Relaxed surfaces of Co3Cr4P6O24 (P-1)

Miller indices refer to the conventional cell with roughly a = 6.4 Å, b = 8.0 Å, c = 9.4 Å, alpha = 105.2°, beta = 108.3°, gamma = 101.6°. A slab's termination, or an adsorbate's site, needn't be the most stable one. Unless it was free, the lattice is the bulk crystal's, which may come from another functional.

A (001) slab (6 Co, 8 Cr, 48 O and 12 P atoms), relaxed in r2SCAN+U with the first 26 atoms held:
74
Lattice="6.2961 0 0 3.0506 15.4113 0 0 0 22.3831" pbc="T T F"
P 3.518 2.007 9.82
P 8.191 9.712 9.82
O 2.354 0.974 9.872
O 7.028 8.68 9.872
Cr 0.443 1.404 10.296
Cr 5.116 9.11 10.296
O 4.748 1.331 10.519
O 3.121 3.259 10.508
O 3.125 9.037 10.519
O 7.795 10.965 10.508
O 3.019 6.331 10.696
O 7.692 14.037 10.696
Co 1.782 4.601 11.192
Co 6.455 12.307 11.192
O 6.841 2.87 11.687
O 5.218 10.576 11.687
O 0.438 0.165 11.864
O 6.739 5.943 11.875
O 5.112 7.871 11.864
O 5.116 13.648 11.875
Cr 4.743 0.092 12.087
Cr 3.121 7.798 12.087
O 2.832 0.522 12.511
O 7.505 8.228 12.511
P 6.342 7.195 12.563
P 4.719 14.901 12.563
O 5.804 4.076 7.127
O 4.184 11.78 7.128
O 1.999 3.916 7.234
O 6.675 11.623 7.233
Cr 3.903 3.881 7.503
Cr 8.578 11.587 7.504
P 7 3.837 8.076
P 5.379 11.543 8.076
O 3.935 2.249 8.362
O 2.448 7.049 8.363
O 2.312 9.953 8.362
O 7.123 14.755 8.363
O 0.527 2.478 8.736
O 5.205 10.184 8.738
O 4.101 5.165 8.784
O 8.776 12.871 8.784
Co 6.853 6.834 9.032
Co 5.231 14.54 9.031
O 7.074 4.899 9.218
P 3.56 6.516 9.234
O 4.853 7.415 9.225
O 5.454 12.605 9.218
P 8.234 14.222 9.234
O 3.231 15.121 9.225
P 6.3 2.686 13.149
P 4.676 10.392 13.149
O 5.006 1.788 13.158
O 2.784 4.303 13.167
O 3.383 9.493 13.159
O 7.459 12.01 13.164
Co 7.678 10.076 13.347
Co 3.007 2.368 13.351
O 5.759 4.037 13.6
O 3.036 6.723 13.646
O 4.135 11.743 13.599
O 7.707 14.431 13.647
O 1.115 2.153 14.02
O 5.926 6.953 14.021
O 5.788 9.859 14.019
O 4.303 14.659 14.022
P 2.86 5.365 14.309
P 7.533 13.072 14.307
Cr 5.957 5.321 14.88
Cr 4.334 13.026 14.88
O 6.237 12.99 15.149
O 1.564 5.287 15.152
O 4.055 5.126 15.258
O 8.729 12.833 15.255

A (001) slab (6 Co, 8 Cr, 48 O and 12 P atoms), relaxed in r2SCAN+U with the first 26 atoms held:
74
Lattice="6.2961 0 0 3.0506 15.4113 0 0 0 22.3831" pbc="T T F"
O 2.354 0.974 8.621
P 3.518 2.007 8.569
O 7.028 8.68 8.621
P 8.191 9.712 8.569
Cr 0.443 1.404 9.045
Cr 5.116 9.11 9.045
O 4.748 1.331 9.268
O 3.121 3.259 9.257
O 3.125 9.037 9.268
O 7.795 10.965 9.257
O 3.019 6.331 9.444
O 7.692 14.037 9.444
Co 1.782 4.601 9.94
Co 6.455 12.307 9.94
O 6.841 2.87 10.436
O 5.218 10.576 10.436
O 0.438 0.165 10.612
O 6.739 5.943 10.624
O 5.112 7.871 10.612
O 5.116 13.648 10.624
Cr 4.743 0.092 10.836
Cr 3.121 7.798 10.836
O 2.832 0.522 11.259
P 6.342 7.195 11.312
O 7.505 8.228 11.259
P 4.719 14.901 11.312
O 5.8 4.068 5.872
O 4.176 11.772 5.872
O 1.996 3.91 5.979
O 6.668 11.619 5.979
Cr 3.901 3.88 6.247
Cr 8.573 11.586 6.247
P 6.996 3.825 6.818
P 5.372 11.531 6.818
O 3.935 2.253 7.113
O 2.461 7.063 7.112
O 2.311 9.958 7.112
O 7.136 14.768 7.112
O 0.525 2.465 7.475
O 4.092 5.163 7.53
O 5.2 10.171 7.476
O 8.767 12.868 7.531
Co 6.901 6.811 7.844
Co 5.281 14.517 7.846
O 7.065 4.88 7.969
P 3.572 6.52 7.983
O 4.868 7.41 7.983
O 5.442 12.586 7.969
P 8.246 14.226 7.983
O 3.246 15.115 7.983
O 4.992 1.792 11.897
P 6.288 2.681 11.898
O 2.795 4.322 11.913
O 3.369 9.499 11.898
P 4.666 10.386 11.898
O 7.466 12.029 11.911
Co 2.959 2.391 12.035
Co 7.632 10.098 12.033
O 5.768 4.037 12.353
O 3.039 6.737 12.405
O 4.149 11.745 12.351
O 7.713 14.444 12.406
O 1.104 2.138 12.767
O 5.924 6.949 12.767
O 5.777 9.843 12.767
O 4.302 14.655 12.768
P 2.865 5.377 13.063
P 7.537 13.083 13.063
Cr 5.96 5.322 13.634
Cr 4.336 13.028 13.634
O 1.568 5.293 13.903
O 6.242 12.998 13.902
O 4.06 5.135 14.01
O 8.734 12.839 14.007

A (001) slab with H added as an adsorbate (6 Co, 8 Cr, 1 H, 48 O and 12 P atoms, net moment 0.9 μB), relaxed in r2SCAN+U with the first 24 atoms held:
75
Lattice="6.2961 0 0 3.0506 15.4113 0 0 0 22.3831" pbc="T T F"
O 5.8 4.068 5.873
O 4.176 11.772 5.872
O 1.996 3.91 5.98
O 6.668 11.619 5.979
Cr 3.901 3.88 6.248
Cr 8.573 11.586 6.248
P 6.996 3.825 6.819
P 5.372 11.531 6.819
O 3.935 2.253 7.114
O 2.461 7.063 7.113
O 2.311 9.958 7.113
O 7.136 14.768 7.113
O 0.525 2.465 7.476
O 4.092 5.163 7.531
O 5.2 10.171 7.477
O 8.767 12.868 7.532
Co 6.901 6.811 7.845
Co 5.281 14.517 7.847
O 7.065 4.88 7.97
P 3.572 6.52 7.984
O 4.868 7.41 7.983
O 5.442 12.586 7.97
P 8.246 14.226 7.984
O 3.246 15.115 7.984
O 2.375 0.955 8.595
P 3.557 1.959 8.577
O 7.03 8.695 8.604
P 1.921 9.684 8.575
Cr 0.469 1.376 8.99
Cr 5.12 9.106 9.004
O 4.791 1.264 9.238
O 3.153 9.004 9.238
O 3.179 3.125 9.469
O 3.084 6.339 9.471
O 7.831 10.849 9.515
O 7.742 14.018 9.464
Co 6.401 12.352 9.748
Co 1.807 4.626 9.865
O 6.822 2.898 10.265
O 6.748 6.064 10.255
O 5.142 10.685 10.297
O 5.149 13.726 10.399
O 0.52 0.203 10.584
O 5.164 7.934 10.611
Cr 4.846 0.07 10.869
Cr 3.202 7.811 10.878
O 7.597 8.215 11.137
O 2.966 0.521 11.158
P 6.423 7.202 11.177
P 4.821 14.925 11.26
Co 7.776 10.17 11.635
Co 3.073 2.51 11.713
P 6.374 2.708 11.761
O 2.845 4.448 11.813
O 3.439 9.568 11.842
P 4.716 10.497 11.819
O 5.095 1.798 11.865
O 5.862 4.088 12.18
O 7.83 14.126 12.246
O 3.098 6.819 12.488
O 5.927 9.88 12.52
O 4.33 11.803 12.455
O 1.251 2.22 12.569
O 6.092 6.847 12.621
O 4.459 14.723 12.692
O 7.593 11.736 12.908
P 2.941 5.404 13.037
H 6.781 11.318 13.269
P 7.716 13.278 13.49
Cr 6.06 5.263 13.563
O 4.16 5.097 13.935
O 1.658 5.249 13.89
Cr 4.517 13.236 13.924
O 6.434 13.402 14.279
O 8.926 13.304 14.384

A (001) slab with H added as an adsorbate (6 Co, 8 Cr, 1 H, 48 O and 12 P atoms, net moment 1 μB), relaxed in r2SCAN+U with the first 24 atoms held:
75
Lattice="6.2961 0 0 3.0506 15.4113 0 0 0 22.3831" pbc="T T F"
O 5.8 4.068 5.873
O 4.176 11.772 5.872
O 1.996 3.91 5.98
O 6.668 11.619 5.979
Cr 3.901 3.88 6.248
Cr 8.573 11.586 6.248
P 6.996 3.825 6.819
P 5.372 11.531 6.819
O 3.935 2.253 7.114
O 2.461 7.063 7.113
O 2.311 9.958 7.113
O 7.136 14.768 7.113
O 0.525 2.465 7.476
O 4.092 5.163 7.531
O 5.2 10.171 7.477
O 8.767 12.868 7.532
Co 6.901 6.811 7.845
Co 5.281 14.517 7.847
O 7.065 4.88 7.97
P 3.572 6.52 7.984
O 4.868 7.41 7.983
O 5.442 12.586 7.97
P 8.246 14.226 7.984
O 3.246 15.115 7.984
O 2.352 0.971 8.58
P 3.525 1.98 8.572
O 7.03 8.674 8.597
P 8.207 9.676 8.571
Cr 0.443 1.38 8.994
Cr 5.118 9.092 8.993
O 4.764 1.293 9.233
O 3.146 8.994 9.233
O 3.146 3.16 9.437
O 7.819 10.852 9.447
O 3.081 6.339 9.469
O 7.738 14.056 9.466
Co 6.428 12.375 9.85
Co 1.79 4.644 9.863
O 6.794 2.917 10.264
O 6.764 6.108 10.273
O 5.185 10.622 10.278
O 5.141 13.831 10.36
O 0.43 0.233 10.621
O 5.138 7.944 10.626
Cr 4.746 0.153 10.874
Cr 3.167 7.82 10.882
O 2.863 0.63 11.127
P 6.404 7.233 11.198
O 7.555 8.274 11.182
P 4.763 14.983 11.265
Co 7.732 10.241 11.635
P 6.305 2.767 11.75
O 7.592 12.191 11.721
O 5.007 1.887 11.844
Co 2.983 2.547 11.759
O 2.797 4.476 11.823
O 3.432 9.531 11.848
P 4.663 10.513 11.761
O 5.822 4.17 12.133
O 4.098 11.834 12.187
O 3.056 6.84 12.503
O 7.532 14.538 12.524
O 1.147 2.275 12.605
O 6.064 6.881 12.642
O 5.879 10.123 12.623
O 4.463 14.737 12.709
P 7.605 13.101 12.957
P 2.899 5.426 13.051
H 6.166 11.629 13.511
Cr 6.02 5.285 13.565
O 6.256 12.6 13.75
Cr 4.259 13.04 13.731
O 4.121 5.108 13.941
O 1.618 5.267 13.906
O 8.652 12.853 14.01

A (001) slab with H added as an adsorbate (6 Co, 8 Cr, 1 H, 48 O and 12 P atoms, net moment 0.9 μB), relaxed in r2SCAN+U with the first 24 atoms held:
75
Lattice="6.2961 0 0 3.0506 15.4113 0 0 0 22.3831" pbc="T T F"
O 5.8 4.068 5.873
O 4.176 11.772 5.872
O 1.996 3.91 5.98
O 6.668 11.619 5.979
Cr 3.901 3.88 6.248
Cr 8.573 11.586 6.248
P 6.996 3.825 6.819
P 5.372 11.531 6.819
O 3.935 2.253 7.114
O 2.461 7.063 7.113
O 2.311 9.958 7.113
O 7.136 14.768 7.113
O 0.525 2.465 7.476
O 4.092 5.163 7.531
O 5.2 10.171 7.477
O 8.767 12.868 7.532
Co 6.901 6.811 7.845
Co 5.281 14.517 7.847
O 7.065 4.88 7.97
P 3.572 6.52 7.984
O 4.868 7.41 7.983
O 5.442 12.586 7.97
P 8.246 14.226 7.984
O 3.246 15.115 7.984
O 2.355 0.987 8.605
P 3.542 1.98 8.571
O 7.045 8.661 8.593
P 1.929 9.667 8.573
Cr 0.443 1.396 8.998
Cr 5.141 9.081 8.99
O 4.772 1.294 9.238
O 3.166 8.977 9.229
O 3.151 3.145 9.504
O 3.061 6.317 9.467
O 7.847 10.836 9.461
O 7.756 14.042 9.471
Co 1.677 4.632 9.787
Co 6.477 12.331 9.859
O 5.113 13.765 10.249
O 6.765 2.967 10.293
O 5.199 10.612 10.257
O 6.781 6.033 10.448
O 0.488 0.233 10.615
O 5.179 7.911 10.591
Cr 4.821 0.095 10.878
Cr 3.205 7.811 10.863
O 2.919 0.491 11.145
O 7.614 8.258 11.155
P 4.787 14.896 11.178
P 6.432 7.241 11.286
Co 3.089 2.433 11.596
Co 7.727 10.229 11.72
P 4.739 10.438 11.749
O 5.053 1.846 11.84
P 6.314 2.79 11.811
O 3.45 9.547 11.841
O 7.507 12.164 11.813
O 4.242 11.827 12.158
O 5.886 4.092 12.418
O 3.176 6.677 12.397
O 1.243 2.22 12.529
O 2.751 4.236 12.518
O 7.779 14.528 12.498
O 5.898 9.948 12.574
O 4.455 14.553 12.624
O 6.082 7.043 12.724
H 1.978 3.755 12.912
P 7.61 13.112 13.043
P 2.986 5.599 13.427
Cr 4.431 12.969 13.571
Cr 6.088 5.491 13.894
O 8.827 12.793 13.939
O 6.326 12.963 13.895
O 1.715 5.629 14.242
O 4.189 5.398 14.309

A (001) slab with H added as an adsorbate (6 Co, 8 Cr, 1 H, 48 O and 12 P atoms, net moment 3.1 μB), relaxed in r2SCAN+U with the first 24 atoms held:
75
Lattice="6.2961 0 0 3.0506 15.4113 0 0 0 22.3831" pbc="T T F"
O 5.8 4.068 5.873
O 4.176 11.772 5.872
O 1.996 3.91 5.98
O 6.668 11.619 5.979
Cr 3.901 3.88 6.248
Cr 8.573 11.586 6.248
P 6.996 3.825 6.819
P 5.372 11.531 6.819
O 3.935 2.253 7.114
O 2.461 7.063 7.113
O 2.311 9.958 7.113
O 7.136 14.768 7.113
O 0.525 2.465 7.476
O 4.092 5.163 7.531
O 5.2 10.171 7.477
O 8.767 12.868 7.532
Co 6.901 6.811 7.845
Co 5.281 14.517 7.847
O 7.065 4.88 7.97
P 3.572 6.52 7.984
O 4.868 7.41 7.983
O 5.442 12.586 7.97
P 8.246 14.226 7.984
O 3.246 15.115 7.984
O 2.357 0.996 8.608
P 3.538 1.991 8.574
O 7.047 8.664 8.596
P 1.931 9.668 8.575
Cr 0.449 1.411 8.999
Cr 5.143 9.08 8.987
O 4.774 1.321 9.244
O 3.166 8.971 9.232
O 3.143 3.168 9.499
O 3.068 6.296 9.472
O 7.853 10.842 9.454
O 7.762 14.052 9.473
Co 1.735 4.652 9.805
Co 6.487 12.334 9.862
O 5.137 13.787 10.245
O 6.779 3.016 10.286
O 5.202 10.607 10.259
O 6.788 6.03 10.36
O 0.501 0.245 10.612
O 5.192 7.899 10.581
Cr 4.834 0.115 10.874
Cr 3.222 7.795 10.866
O 2.936 0.522 11.142
O 7.634 8.232 11.148
P 6.449 7.213 11.248
P 4.81 14.921 11.175
Co 3.125 2.486 11.606
Co 7.738 10.208 11.736
O 5.078 1.875 11.832
P 6.348 2.815 11.809
O 3.462 9.531 11.846
P 4.75 10.43 11.751
O 7.525 12.151 11.814
O 4.259 11.819 12.163
O 5.94 4.113 12.44
O 3.194 6.604 12.365
O 1.27 2.212 12.51
O 7.786 14.524 12.477
O 5.907 9.927 12.573
O 4.482 14.562 12.618
O 2.83 4.172 12.698
O 6.102 6.994 12.68
P 7.627 13.113 13.034
H 2.044 3.711 13.074
P 3.033 5.611 13.485
Cr 4.451 12.979 13.56
Cr 6.139 5.516 13.943
O 2.551 12.806 13.93
O 6.345 12.966 13.888
O 1.762 5.687 14.298
O 4.243 5.49 14.372

A (001) slab with H added as an adsorbate (6 Co, 8 Cr, 1 H, 48 O and 12 P atoms), relaxed in r2SCAN+U with the first 24 atoms held:
75
Lattice="6.2961 0 0 3.0506 15.4113 0 0 0 22.3831" pbc="T T F"
O 5.8 4.068 5.873
O 4.176 11.772 5.872
O 1.996 3.91 5.98
O 6.668 11.619 5.979
Cr 3.901 3.88 6.248
Cr 8.573 11.586 6.248
P 6.996 3.825 6.819
P 5.372 11.531 6.819
O 3.935 2.253 7.114
O 2.461 7.063 7.113
O 2.311 9.958 7.113
O 7.136 14.768 7.113
O 0.525 2.465 7.476
O 4.092 5.163 7.531
O 5.2 10.171 7.477
O 8.767 12.868 7.532
Co 6.901 6.811 7.845
Co 5.281 14.517 7.847
O 7.065 4.88 7.97
P 3.572 6.52 7.984
O 4.868 7.41 7.983
O 5.442 12.586 7.97
P 8.246 14.226 7.984
O 3.246 15.115 7.984
O 2.361 0.968 8.588
P 3.54 1.971 8.562
O 7.027 8.677 8.595
P 8.202 9.687 8.577
Cr 0.452 1.37 8.98
Cr 5.116 9.095 9
O 4.777 1.298 9.232
O 3.141 8.997 9.232
O 7.821 10.87 9.435
O 3.154 3.141 9.463
O 3.073 6.339 9.47
O 7.739 14.045 9.464
Co 1.797 4.705 9.879
Co 6.442 12.316 9.904
O 6.737 6.099 10.325
O 5.165 10.618 10.276
O 0.579 2.856 10.361
O 5.143 13.784 10.38
O 0.445 0.218 10.595
O 5.116 7.937 10.612
Cr 4.76 0.084 10.849
Cr 3.147 7.848 10.885
O 2.868 0.603 11.133
P 6.383 7.254 11.232
O 7.543 8.288 11.169
P 4.769 14.956 11.227
Co 3.066 2.578 11.581
O 5 1.844 11.849
P 6.256 2.735 11.774
O 3.382 9.571 11.847
Co 7.665 10.239 11.797
P 4.677 10.469 11.777
O 7.438 12.17 11.841
O 2.723 4.432 11.861
O 4.202 11.845 12.187
O 5.946 4.09 12.281
O 3.041 6.808 12.473
O 7.73 14.546 12.462
O 5.827 9.929 12.595
O 1.091 2.092 12.717
O 6.041 6.944 12.67
O 4.411 14.788 12.695
H 1.016 1.124 12.916
P 2.871 5.425 13.082
P 7.54 13.14 13.063
Cr 6.003 5.364 13.696
Cr 4.354 13.028 13.652
O 4.092 5.086 13.946
O 6.27 13.052 13.911
O 1.62 5.3 13.962
O 8.739 12.837 13.965

A (001) slab with H added as an adsorbate (6 Co, 8 Cr, 1 H, 48 O and 12 P atoms, net moment 1 μB), relaxed in r2SCAN+U with the first 24 atoms held:
75
Lattice="6.2961 0 0 3.0506 15.4113 0 0 0 22.3831" pbc="T T F"
O 5.8 4.068 5.873
O 4.176 11.772 5.872
O 1.996 3.91 5.98
O 6.668 11.619 5.979
Cr 3.901 3.88 6.248
Cr 8.573 11.586 6.248
P 6.996 3.825 6.819
P 5.372 11.531 6.819
O 3.935 2.253 7.114
O 2.461 7.063 7.113
O 2.311 9.958 7.113
O 7.136 14.768 7.113
O 0.525 2.465 7.476
O 4.092 5.163 7.531
O 5.2 10.171 7.477
O 8.767 12.868 7.532
Co 6.901 6.811 7.845
Co 5.281 14.517 7.847
O 7.065 4.88 7.97
P 3.572 6.52 7.984
O 4.868 7.41 7.983
O 5.442 12.586 7.97
P 8.246 14.226 7.984
O 3.246 15.115 7.984
O 2.363 0.966 8.62
P 3.531 1.981 8.575
O 7.03 8.682 8.597
P 8.206 9.689 8.58
Cr 0.451 1.387 8.981
Cr 5.119 9.094 8.996
O 4.767 1.284 9.228
O 3.145 8.998 9.231
O 3.159 3.15 9.458
O 3.079 6.339 9.468
O 7.827 10.869 9.453
O 7.75 14.051 9.473
Co 1.803 4.659 9.871
Co 6.416 12.329 9.883
O 6.799 2.922 10.253
O 6.758 6.1 10.274
O 5.181 10.615 10.265
O 5.128 13.802 10.325
O 0.47 0.248 10.581
O 5.13 7.928 10.612
Cr 4.801 0.136 10.842
Cr 3.161 7.84 10.881
P 6.402 7.235 11.193
O 7.557 8.268 11.169
P 4.749 14.926 11.247
O 2.918 0.493 11.291
P 6.328 2.755 11.74
O 5.033 1.86 11.826
Co 3.012 2.522 11.752
O 2.805 4.45 11.821
O 3.402 9.568 11.837
Co 7.689 10.238 11.754
P 4.704 10.463 11.773
O 7.466 12.188 11.883
O 5.84 4.138 12.159
O 4.276 11.836 12.206
O 3.054 6.825 12.487
O 8.101 14.507 12.531
O 1.174 2.227 12.572
O 6.064 6.871 12.637
O 5.865 9.889 12.563
O 4.252 14.63 12.647
H 9.153 14.611 12.671
P 2.904 5.417 13.043
P 7.643 13.057 13.146
Cr 6.025 5.29 13.568
O 4.126 5.103 13.934
O 1.623 5.253 13.899
Cr 4.45 12.831 13.85
O 6.364 13.238 13.911
O 8.779 12.669 14.06

A (001) slab (6 Co, 8 Cr, 48 O and 12 P atoms), relaxed in r2SCAN+U with the first 24 atoms held:
74
Lattice="6.2961 0 0 3.0506 15.4113 0 0 0 22.3831" pbc="T T F"
O 5.8 4.068 5.873
O 4.176 11.772 5.872
O 1.996 3.91 5.98
O 6.668 11.619 5.979
Cr 3.901 3.88 6.248
Cr 8.573 11.586 6.248
P 6.996 3.825 6.819
P 5.372 11.531 6.819
O 3.935 2.253 7.114
O 2.461 7.063 7.113
O 2.311 9.958 7.113
O 7.136 14.768 7.113
O 0.525 2.465 7.476
O 4.092 5.163 7.531
O 5.2 10.171 7.477
O 8.767 12.868 7.532
Co 6.901 6.811 7.845
Co 5.281 14.517 7.847
O 7.065 4.88 7.97
P 3.572 6.52 7.984
O 4.868 7.41 7.983
O 5.442 12.586 7.97
P 8.246 14.226 7.984
O 3.246 15.115 7.984
O 2.355 0.975 8.596
P 3.531 1.981 8.576
O 7.028 8.679 8.597
P 8.204 9.686 8.575
Cr 0.443 1.386 8.989
Cr 5.117 9.091 8.989
O 4.766 1.291 9.231
O 3.144 8.997 9.23
O 3.153 3.158 9.448
O 7.826 10.863 9.448
O 3.078 6.345 9.47
O 7.752 14.05 9.471
Co 1.791 4.654 9.868
Co 6.463 12.359 9.868
O 6.8 2.917 10.264
O 6.756 6.115 10.268
O 5.176 10.623 10.264
O 5.132 13.819 10.27
O 0.448 0.236 10.62
O 5.121 7.941 10.619
Cr 4.773 0.136 10.878
Cr 3.149 7.842 10.878
O 2.871 0.576 11.179
P 6.393 7.24 11.194
O 7.544 8.282 11.177
P 4.771 14.946 11.196
Co 2.993 2.543 11.748
Co 7.667 10.25 11.744
O 5.012 1.886 11.836
P 6.314 2.758 11.751
O 2.791 4.473 11.821
O 3.389 9.591 11.836
P 4.692 10.463 11.752
O 7.463 12.18 11.821
O 5.846 4.158 12.15
O 4.224 11.862 12.153
O 3.049 6.844 12.492
O 7.724 14.55 12.492
O 1.158 2.236 12.59
O 6.056 6.878 12.637
O 5.832 9.941 12.59
O 4.433 14.585 12.639
P 2.895 5.432 13.045
P 7.57 13.138 13.046
Cr 6.019 5.294 13.569
Cr 4.398 13 13.57
O 4.12 5.115 13.932
O 1.618 5.273 13.904
O 8.794 12.821 13.932
O 6.292 12.98 13.905
